Relaxed structures from a DFT study of a stack of orthorhombic HfO2(100) on amorphous SiO2

They can include metastable forms and reference structures, such as a clean host or a free molecule. Learned potentials proposed many of the starting structures, and made any amorphous part.

A periodic cell (Hf50O174Si37), relaxed in r2SCAN:
261
Lattice="11.2608 0 0 0.0512 11.2991 0 0 0 25.829" pbc="T T T"
O 9.637 7.985 0.005
O 11.154 10.234 0.029
O 6.699 1.085 0.137
O 2.865 6.021 0.169
O 4.927 7.647 0.216
O 9.264 1.912 0.299
O 0.332 6.769 0.327
O 7.229 8.848 0.268
O 4.847 4.144 0.423
O 2.441 10.922 0.386
Hf 2.401 1.847 0.943
Hf 9.069 4.121 0.95
Hf 1.083 4.96 0.951
Hf 3.539 9.299 1.084
Hf 11.247 8.586 1.183
Hf 6.801 10.696 1.249
Hf 4.613 5.879 1.287
Hf 10.421 0.62 1.433
Hf 5.873 2.795 1.353
Hf 8.193 7.387 1.402
O 8.752 10.706 1.744
O 4.221 1.594 1.779
O 10.862 3.686 1.837
O 6.552 6.184 1.869
O 1.848 8.422 1.888
O 0.948 1.093 2.447
O 7.671 3.321 2.416
O 2.017 3.398 2.429
O 5.318 10.053 2.393
O 8.859 5.59 2.57
O 4.15 7.882 2.641
O 9.892 7.904 2.55
O 6.463 1.016 2.718
O 3.22 5.569 2.665
O 10.995 10.195 2.668
O 0.722 6.103 2.945
O 5.292 3.985 3.037
O 7.48 8.625 2.997
O 3.017 10.67 3.02
O 9.765 1.618 3.116
Hf 4.594 0.512 3.597
Hf 0.264 2.843 3.607
Hf 7.032 5.098 3.638
Hf 2.416 7.299 3.609
Hf 9.239 9.662 3.706
Hf 7.917 1.811 4.012
Hf 3.419 4.058 4.013
Hf 10.267 6.28 4.01
Hf 5.632 8.558 3.957
Hf 1.26 10.838 3.973
O 3.476 1.958 4.453
O 10.294 4.217 4.512
O 5.795 6.494 4.473
O 1.24 8.746 4.495
O 8.059 11.052 4.52
O 0.503 1.287 5.015
O 7.266 3.559 5.05
O 9.525 8.078 5.043
O 5.041 10.317 5.013
O 2.731 5.806 5.113
O 1.666 3.537 5.21
O 8.43 5.808 5.195
O 3.918 8.051 5.237
O 10.669 10.341 5.245
O 6.145 1.296 5.3
O 4.646 4.244 5.723
O 0.163 6.505 5.727
O 6.91 8.787 5.686
O 2.447 11.04 5.718
O 9.116 2.017 5.758
Hf 2.292 1.794 6.265
Hf 9.065 4.074 6.278
Hf 4.55 6.324 6.264
Hf 0.07 8.601 6.253
Hf 6.82 10.855 6.266
Hf 10.319 0.63 6.597
Hf 5.832 2.868 6.65
Hf 1.355 5.112 6.649
Hf 8.082 7.399 6.58
Hf 3.635 9.639 6.6
O 6.394 6.195 7.1
O 1.909 8.511 7.122
O 4.108 1.724 7.176
O 10.893 3.946 7.157
O 8.636 10.778 7.153
O 0.829 1.128 7.582
O 9.862 7.927 7.625
O 5.393 10.199 7.64
O 7.609 3.422 7.702
O 3.145 5.634 7.68
O 8.747 5.66 7.814
O 4.264 7.938 7.835
O 10.996 10.169 7.798
O 6.499 1.149 7.941
O 1.983 3.37 7.909
O 0.763 6.228 8.344
O 7.497 8.516 8.331
O 9.736 1.726 8.421
O 5.236 3.928 8.42
O 3.066 10.766 8.367
Hf 4.723 0.636 8.937
Hf 0.181 2.87 8.928
Hf 6.92 5.194 8.889
Hf 2.498 7.398 8.859
Hf 9.187 9.7 8.857
Hf 1.216 10.784 9.129
Hf 10.166 6.399 9.164
Hf 7.897 1.915 9.327
Hf 3.411 4.022 9.33
Hf 5.677 8.667 9.276
O 1.203 8.725 9.639
O 5.668 6.566 9.67
O 10.267 4.324 9.808
O 8.218 11.204 9.93
O 3.507 1.944 9.963
O 0.62 1.216 10.093
O 2.714 5.812 10.237
O 9.557 8.138 10.214
O 5.124 10.427 10.238
O 10.66 10.34 10.332
O 7.267 3.699 10.388
O 8.372 5.951 10.371
O 3.863 8.163 10.508
O 6.147 1.447 10.59
O 1.588 3.527 10.598
O 4.624 4.281 11.04
O 11.253 6.539 11.004
O 6.96 8.909 10.951
O 9.101 2.192 11.139
O 2.245 10.809 11.099
Hf 4.441 6.377 11.419
Hf 0.129 8.635 11.416
Hf 2.165 1.549 11.488
Hf 9.005 4.258 11.47
Hf 6.71 10.921 11.638
Hf 9.957 0.408 11.656
Hf 1.228 5.254 11.83
Hf 8.208 7.533 11.822
Hf 5.891 3.038 12.084
O 6.36 6.326 12.137
O 1.821 8.205 12.276
Hf 3.346 9.473 12.272
O 10.812 3.976 12.49
O 0.286 1.472 12.599
O 8.444 11.024 12.556
O 3.008 5.784 12.808
O 3.476 0.995 12.921
O 9.872 8.156 12.863
O 10.977 10.286 12.907
O 8.764 5.782 12.958
O 6.092 1.254 13.098
O 4.605 7.714 13.14
O 5.177 10.343 13.052
O 1.9 3.269 13.23
O 7.46 3.778 13.2
Si 0.285 2.867 13.393
O 7.279 8.232 13.532
O 4.542 3.406 13.569
Si 6.085 7.193 13.551
Si 4.791 0.501 13.748
O 0.798 5.834 13.756
Si 10.323 9.256 13.994
Si 7.806 5.127 14.12
O 2.726 9.848 14.146
Si 2.28 6.103 14.298
Si 3.161 3.492 14.359
O 6.466 5.972 14.597
O 0.33 8.696 14.809
O 11.009 2.69 14.858
Si 1.905 8.905 15.15
O 9.195 9.604 15.102
O 2.884 4.865 15.155
O 2.562 7.419 15.164
O 4.759 0.668 15.376
O 2.838 2.324 15.442
O 8.699 4.964 15.453
O 0.396 0.292 15.951
Si 11.038 1.759 16.178
Si 4.085 1.818 16.336
O 9.497 7.346 16.405
O 5.019 3.156 16.498
O 9.484 1.554 16.579
Si 9.204 8.937 16.595
Si 9.398 5.761 16.69
O 1.835 9.51 16.672
O 10.794 5.009 17.03
Si 0.6 10.452 17.122
O 7.467 3.09 17.249
O 0.56 2.618 17.303
O 7.779 9.145 17.396
O 10.449 9.655 17.371
Si 6.01 3.594 17.7
O 3.668 1.386 17.849
Si 8.652 2.175 17.813
Si 11.051 3.802 18.097
O 6.07 5.167 18.109
O 8.612 5.569 18.073
O 0.941 11.274 18.478
O 7.988 0.97 18.647
O 9.688 3.097 18.666
Si 7.065 8.909 18.862
O 5.547 2.763 19.006
Si 7.316 5.807 18.969
O 5.45 9.057 19.149
Si 4.247 1.855 19.31
O 0.67 4.311 19.325
O 7.296 7.376 19.27
O 1.261 6.894 19.668
Si 8.414 0.098 19.934
O 7.785 9.938 19.882
Si 0.333 10.936 19.936
O 10.047 11.286 19.978
O 4.723 0.553 20.115
O 0.517 9.355 20.086
O 3.284 2.666 20.355
O 7.459 5.058 20.388
Si 1.156 5.427 20.352
O 3.067 8.732 20.378
Si 1.537 8.225 20.556
Si 4.676 8.784 20.573
O 2.627 5.104 20.906
O 0.983 0.47 21.111
O 7.979 0.898 21.244
O 5.076 4.361 21.169
O 5.174 7.429 21.315
Si 3.566 3.907 21.399
O 0.175 5.507 21.644
Si 4.689 0.184 21.696
Si 6.575 4.622 21.665
O 5.062 9.913 21.677
O 1.087 7.918 22.087
O 7.218 3.27 22.245
O 3.26 0.446 22.34
Si 7.236 1.675 22.409
Si 1.689 0.678 22.533
O 5.744 1.072 22.538
O 6.486 5.773 22.807
Si 0.45 6.603 22.813
Si 5.448 7.02 22.863
O 3.386 3.674 23.001
O 1.395 2.154 23.131
O 4.069 6.687 23.625
O 1.233 10.896 23.643
O 10.349 6.763 23.66
O 6.159 8.219 23.719
O 8.093 1.413 23.763
O 1.603 6.185 23.851
Si 2.521 2.858 24.108
Si 2.808 6.95 24.642
O 3.317 1.742 24.942
O 2.634 8.479 25.139
Si 10.137 6.435 25.249
Si 5.858 8.681 25.221
Si 1.141 11.075 25.23
Si 7.899 1.929 25.254
O 1.879 3.584 25.471
O 10.631 4.784 25.501
O 7.405 3.429 25.611
O 5.186 10.107 25.605
O 0.583 1.244 25.752
O 8.591 5.891 25.797

A periodic cell (Hf50O174Si37), relaxed in HSE06:
261
Lattice="11.2608 0 0 0.0512 11.2991 0 0 0 25.829" pbc="T T T"
O 9.646 7.973 0.013
O 11.166 10.222 0.04
O 6.714 1.079 0.15
O 2.874 6.012 0.16
O 4.939 7.644 0.22
O 9.274 1.911 0.294
O 0.341 6.766 0.325
O 7.239 8.847 0.265
O 4.87 4.15 0.425
O 2.447 10.92 0.386
Hf 2.398 1.837 0.946
Hf 9.076 4.117 0.953
Hf 1.091 4.96 0.958
Hf 3.547 9.295 1.087
Hf 11.252 8.573 1.192
Hf 4.618 5.876 1.29
Hf 6.806 10.686 1.259
Hf 10.422 0.61 1.433
Hf 5.879 2.795 1.355
Hf 8.194 7.381 1.403
O 4.221 1.606 1.786
O 10.866 3.702 1.848
O 8.756 10.71 1.752
O 6.553 6.191 1.88
O 1.854 8.431 1.896
O 0.942 1.093 2.448
O 7.669 3.325 2.42
O 2.013 3.393 2.433
O 5.314 10.055 2.399
O 8.855 5.593 2.575
O 4.152 7.879 2.643
O 9.886 7.906 2.555
O 6.462 1.016 2.721
O 3.209 5.567 2.656
O 10.994 10.192 2.671
O 0.72 6.122 2.943
O 5.293 4.002 3.031
O 7.479 8.643 2.985
O 3.018 10.683 3.02
O 9.768 1.624 3.11
Hf 4.592 0.512 3.597
Hf 0.261 2.838 3.608
Hf 7.032 5.097 3.641
Hf 2.416 7.297 3.609
Hf 9.239 9.66 3.708
Hf 7.92 1.809 4.015
Hf 3.421 4.058 4.01
Hf 10.266 6.279 4.013
Hf 5.634 8.557 3.959
Hf 1.261 10.835 3.975
O 3.489 1.966 4.46
O 10.304 4.224 4.519
O 5.806 6.502 4.48
O 1.251 8.752 4.502
O 8.072 11.059 4.527
O 0.513 1.284 5.014
O 9.533 8.076 5.045
O 5.049 10.318 5.013
O 7.275 3.558 5.05
O 2.741 5.804 5.109
O 1.672 3.536 5.21
O 8.437 5.807 5.198
O 3.929 8.052 5.239
O 10.676 10.339 5.246
O 6.159 1.296 5.305
O 4.656 4.251 5.716
O 0.175 6.513 5.721
O 6.924 8.794 5.676
O 2.459 11.047 5.711
O 9.129 2.024 5.751
Hf 2.295 1.792 6.262
Hf 9.068 4.072 6.279
Hf 4.554 6.322 6.263
Hf 0.073 8.598 6.253
Hf 6.825 10.852 6.265
Hf 10.32 0.629 6.597
Hf 1.357 5.113 6.646
Hf 8.084 7.399 6.582
Hf 3.636 9.64 6.6
Hf 5.833 2.868 6.65
O 6.397 6.207 7.105
O 1.912 8.524 7.128
O 4.111 1.738 7.18
O 10.896 3.961 7.162
O 8.639 10.79 7.162
O 0.827 1.135 7.577
O 9.862 7.931 7.626
O 5.392 10.204 7.635
O 7.607 3.427 7.701
O 3.142 5.642 7.676
O 8.745 5.665 7.814
O 4.262 7.944 7.836
O 10.996 10.174 7.797
O 6.497 1.155 7.944
O 1.983 3.378 7.908
O 0.767 6.239 8.335
O 7.5 8.53 8.322
O 9.739 1.739 8.413
O 5.238 3.941 8.413
O 3.068 10.778 8.359
Hf 4.722 0.637 8.932
Hf 0.183 2.87 8.923
Hf 6.921 5.195 8.887
Hf 2.497 7.399 8.857
Hf 9.192 9.699 8.856
Hf 1.22 10.78 9.13
Hf 10.17 6.394 9.164
Hf 7.9 1.915 9.327
Hf 3.414 4.019 9.329
Hf 5.68 8.669 9.272
O 1.209 8.73 9.642
O 5.677 6.575 9.672
O 10.276 4.328 9.811
O 8.242 11.215 9.942
O 3.518 1.95 9.969
O 0.631 1.217 10.084
O 2.722 5.812 10.234
O 9.562 8.135 10.212
O 5.143 10.432 10.225
O 10.667 10.339 10.331
O 7.274 3.7 10.384
O 8.38 5.949 10.37
O 3.87 8.166 10.507
O 6.159 1.45 10.59
O 1.599 3.528 10.596
O 6.972 8.919 10.942
O 4.635 4.29 11.031
O 11.263 6.54 10.996
O 9.107 2.199 11.13
O 2.256 10.813 11.095
Hf 4.444 6.38 11.414
Hf 0.123 8.633 11.414
Hf 2.164 1.548 11.485
Hf 9.008 4.258 11.469
Hf 9.944 0.407 11.649
Hf 6.708 10.925 11.638
Hf 1.231 5.252 11.828
Hf 8.203 7.533 11.816
Hf 5.891 3.04 12.078
O 6.362 6.336 12.134
O 1.815 8.21 12.273
Hf 3.338 9.469 12.28
O 10.815 3.977 12.489
O 0.283 1.477 12.585
O 8.435 11.046 12.561
O 3.008 5.788 12.803
O 3.463 0.999 12.928
O 9.867 8.157 12.858
O 10.958 10.286 12.902
O 8.76 5.785 12.955
O 5.165 10.355 13.044
O 6.078 1.26 13.092
O 4.606 7.715 13.135
O 1.895 3.269 13.234
O 7.455 3.789 13.192
Si 0.283 2.864 13.388
Si 6.085 7.201 13.545
O 7.274 8.239 13.521
O 4.534 3.406 13.555
Si 4.78 0.509 13.744
O 0.804 5.83 13.749
Si 10.313 9.255 13.99
Si 7.799 5.136 14.113
O 2.722 9.84 14.152
Si 2.281 6.105 14.291
Si 3.161 3.495 14.353
O 6.463 5.983 14.588
O 10.997 2.675 14.845
O 0.322 8.703 14.804
O 2.89 4.87 15.146
O 9.186 9.592 15.1
O 2.549 7.418 15.164
Si 1.894 8.904 15.152
O 4.756 0.672 15.371
O 2.845 2.335 15.441
O 8.683 4.977 15.451
O 0.379 0.294 15.959
Si 11.024 1.761 16.174
Si 4.087 1.82 16.333
O 9.486 7.345 16.417
O 5.024 3.151 16.498
O 9.472 1.563 16.575
Si 9.194 8.934 16.595
Si 9.382 5.762 16.693
O 1.817 9.511 16.671
O 10.776 5.011 17.032
Si 0.583 10.452 17.123
O 0.545 2.627 17.29
O 7.459 3.078 17.267
O 7.771 9.144 17.396
O 10.436 9.655 17.367
Si 6.004 3.587 17.706
O 3.666 1.387 17.842
Si 8.651 2.17 17.82
Si 11.039 3.804 18.094
O 6.062 5.16 18.111
O 8.596 5.563 18.073
O 0.913 11.278 18.479
O 8.012 0.959 18.659
O 9.685 3.094 18.666
Si 7.058 8.905 18.86
O 5.533 2.761 19.007
Si 7.304 5.804 18.97
O 5.446 9.051 19.152
Si 4.235 1.854 19.306
O 0.655 4.308 19.324
O 7.286 7.372 19.261
O 1.257 6.878 19.664
Si 8.417 0.084 19.948
O 7.777 9.932 19.88
Si 0.33 10.92 19.941
O 10.044 11.251 20.018
O 4.702 0.551 20.112
O 0.533 9.342 20.058
O 3.276 2.663 20.35
O 7.439 5.061 20.39
Si 1.151 5.417 20.352
O 3.069 8.7 20.377
Si 1.535 8.209 20.546
Si 4.673 8.777 20.573
O 2.623 5.092 20.893
O 0.987 0.443 21.119
O 5.066 4.345 21.193
O 7.98 0.889 21.251
O 5.183 7.434 21.324
Si 3.553 3.897 21.399
O 0.181 5.502 21.65
Si 4.678 0.185 21.69
Si 6.568 4.617 21.67
O 5.042 9.913 21.671
O 1.064 7.919 22.071
O 7.218 3.264 22.239
O 3.256 0.452 22.346
Si 7.232 1.671 22.408
Si 1.684 0.662 22.541
O 5.742 1.066 22.523
O 6.486 5.77 22.808
Si 0.45 6.605 22.811
Si 5.456 7.022 22.867
O 3.349 3.662 22.995
O 1.375 2.132 23.141
O 4.081 6.692 23.631
O 10.353 6.753 23.665
O 6.166 8.218 23.724
O 1.239 10.88 23.651
O 8.081 1.412 23.765
O 1.612 6.211 23.843
Si 2.499 2.845 24.11
Si 2.82 6.953 24.645
O 3.304 1.74 24.943
O 2.653 8.476 25.151
Si 5.867 8.677 25.225
Si 1.147 11.064 25.235
Si 7.905 1.924 25.258
Si 10.147 6.429 25.255
O 1.869 3.572 25.477
O 10.636 4.785 25.512
O 7.414 3.42 25.619
O 5.199 10.099 25.617
O 0.584 1.229 25.756
O 8.602 5.887 25.805
